Relaxed structures from a DFT study of the gas-phase protolysis SiCl4 + H2O2 → SiCl3OOH + HCl

They can include metastable forms and fragments. Learned potentials proposed many of the starting structures.

A free molecule (3 Cl, 1 H, 2 O and 1 Si atoms, singlet), relaxed in ωB97X-D3(BJ):
7
pbc="F F F"
O -0.362 0.448 1.663
H 0.452 0.814 2.044
O -0.332 1.033 0.347
Si -0.036 -0.226 -0.685
Cl -0.052 0.629 -2.508
Cl -1.446 -1.656 -0.558
Cl 1.775 -1.041 -0.302
